Relaxed structures: Hg0.5Cd0.5S/Cd0.375Mg0.625S0.9375Se0.0625 on Hg0.5Cd0.5S(001)

Each layer is strained to the substrate's lattice, and an alloy is one quasirandom cell.

Bulk Hg0.5Cd0.5S, strained in its (001) plane (Hg0.5Cd0.5S), relaxed in r2SCAN+rVV10:
{"group": "C2", "cell": {"a": 11.772, "b": 11.772, "c": 11.769, "beta": 90.0}, "sites": [["Cd", "4c", 0.1243, 0.625, 0.3756], ["Cd", "4c", 0.1248, 0.625, 0.8746], ["Cd", "4c", 0.1249, 0.3754, 0.6248], ["Cd", "4c", 0.125, 0.8746, 0.6241], ["Hg", "4c", 0.1249, 0.8743, 0.1257], ["Hg", "4c", 0.125, 0.3757, 0.1258], ["Hg", "4c", 0.1254, 0.125, 0.8742], ["Hg", "4c", 0.1259, 0.125, 0.3759], ["S", "2a", 0, 0.2501, 0], ["S", "2a", 0, 0.7481, 0], ["S", "2b", 0, 0.2518, 0.5], ["S", "2b", 0, 0.75, 0.5], ["S", "4c", 0.0006, 0.9993, 0.7484], ["S", "4c", 0.0012, 0.5011, 0.7487], ["S", "4c", 0.2482, 0.7502, 0.7498], ["S", "4c", 0.2487, 0.4989, 0.4986], ["S", "4c", 0.2495, 0.5007, 0.9988], ["S", "4c", 0.25, 0.7498, 0.2528]]}

Bulk Cd0.375Mg0.625S0.9375Se0.0625, strained in its (001) plane (6 Cd, 10 Mg, 15 S and 1 Se atoms), relaxed in r2SCAN+rVV10:
32
Lattice="8.3241 0 0 0 8.3241 0 0 0 11.0373" pbc="T T T"
Cd 0.006 0.022 0.721
Cd 4.159 0.041 0.709
Mg 4.164 4.158 0.747
Cd 8.313 4.136 0.778
S 2.144 4.154 2.143
S 6.172 4.158 2.145
S 6.244 0.003 2.182
S 2.083 8.319 2.191
Mg 2.099 2.084 3.472
Mg 6.235 2.09 3.457
Mg 2.084 6.225 3.485
Mg 6.232 6.232 3.46
S 8.32 2.155 4.742
S 4.175 2.087 4.8
S 4.17 6.231 4.82
S 8.311 6.167 4.777
Mg 4.222 0.003 6.102
Cd 8.272 0.011 6.128
Mg 8.323 4.145 6.185
Mg 4.165 4.154 6.152
S 2.088 4.096 7.492
S 6.237 4.093 7.498
Se 2.143 0.064 7.579
S 6.176 0.055 7.575
Mg 6.235 2.098 8.946
Cd 6.222 6.212 8.918
Mg 2.089 2.176 9.015
Cd 2.099 6.164 8.971
S 8.31 2.098 10.278
S 4.177 2.171 10.332
S 4.176 6.185 10.43
S 8.309 6.224 10.368

A superlattice of the two layers (21 Cd, 12 Hg, 15 Mg, 47 S and 1 Se atoms), relaxed in r2SCAN:
96
Lattice="8.3241 0 0 0 8.3241 0 0 0 34.2336" pbc="T T T"
Cd 4.166 4.171 0.687
Cd 8.32 4.168 0.688
Cd 4.162 8.32 0.681
Hg 8.319 8.314 0.665
S 2.08 4.164 2.139
S 2.085 8.322 2.148
S 6.244 4.186 2.151
S 6.233 8.312 2.157
Hg 2.081 2.084 3.638
Hg 6.24 2.089 3.63
Hg 2.087 6.239 3.644
Cd 6.246 6.247 3.64
S 4.162 2.089 5.134
S 8.321 2.083 5.125
S 4.18 6.229 5.122
S 8.314 6.246 5.113
Cd 4.161 4.162 6.604
Hg 8.317 4.168 6.617
Hg 4.166 8.317 6.609
Hg 8.323 8.323 6.613
S 2.094 4.181 8.084
S 6.221 4.162 8.096
S 2.082 8.316 8.101
S 6.244 8.322 8.113
Hg 2.088 2.091 9.573
Cd 6.243 2.085 9.558
Cd 2.082 6.243 9.573
Cd 6.238 6.238 9.565
S 8.309 2.092 11.041
S 4.162 6.245 11.036
S 8.32 6.225 11.025
S 4.185 2.082 11.052
Cd 4.168 4.168 12.505
Cd 8.32 4.163 12.516
Cd 4.163 8.321 12.503
Hg 8.313 8.316 12.515
S 2.085 4.163 13.957
S 6.241 4.181 13.974
S 2.096 8.32 13.981
S 6.219 8.311 14
Hg 2.094 2.087 15.458
Hg 6.229 2.092 15.461
Hg 2.099 6.234 15.473
Cd 6.235 6.237 15.47
S 0.002 2.076 16.94
S 8.314 6.241 16.926
S 4.158 2.133 16.986
S 4.181 6.193 16.971
Mg 4.152 4.171 18.345
Cd 0.008 4.164 18.393
Cd 0.006 8.315 18.389
Cd 4.16 8.321 18.372
S 6.166 4.167 19.741
S 2.157 4.168 19.771
S 6.241 8.311 19.85
S 2.088 8.309 19.857
Mg 2.103 2.099 21.104
Mg 6.226 2.11 21.078
Mg 2.101 6.216 21.138
Mg 6.227 6.205 21.109
S 4.177 2.092 22.429
S 8.315 2.166 22.357
S 8.314 6.157 22.407
S 4.177 6.217 22.476
Mg 4.23 0.008 23.729
Cd 8.272 0.016 23.742
Mg 4.168 4.137 23.801
Mg 8.319 4.141 23.811
S 2.084 4.088 25.118
S 6.241 4.089 25.127
Se 2.147 0.061 25.195
S 6.178 0.062 25.199
Cd 6.219 6.214 26.544
Mg 6.223 2.101 26.574
Mg 2.094 2.167 26.635
Cd 2.1 6.161 26.596
S 8.307 2.104 27.889
S 4.174 2.172 27.954
S 8.307 6.227 27.995
S 4.176 6.17 28.066
Cd 4.16 0.04 29.371
Cd 8.323 0.034 29.381
Mg 4.173 4.141 29.426
Cd 8.309 4.134 29.44
S 2.081 0.016 30.846
S 6.24 0.016 30.848
S 2.142 4.148 30.809
S 6.177 4.148 30.835
Mg 2.09 6.237 32.119
Mg 6.23 6.243 32.126
Mg 2.09 2.089 32.154
Mg 6.232 2.083 32.161
S 0 2.105 33.432
S 0 6.218 33.404
S 4.158 6.246 33.441
S 4.16 2.083 33.467
